Relaxed crystal structures

CaV3O8 (C2/m), relaxed in r2SCANh:
{"group": "C2/m", "cell": {"a": 8.373, "b": 5.589, "c": 6.772, "beta": 90.91}, "sites": [["Ca", "2a", 0, 0, 0], ["V", "2c", 0, 0, 0.5], ["V", "4i", 0.3624, 0, 0.7259], ["O", "4i", 0.2161, 0, 0.5451], ["O", "4i", 0.28, 0, 0.9418], ["O", "8j", 0.0247, 0.2404, 0.2908]]}
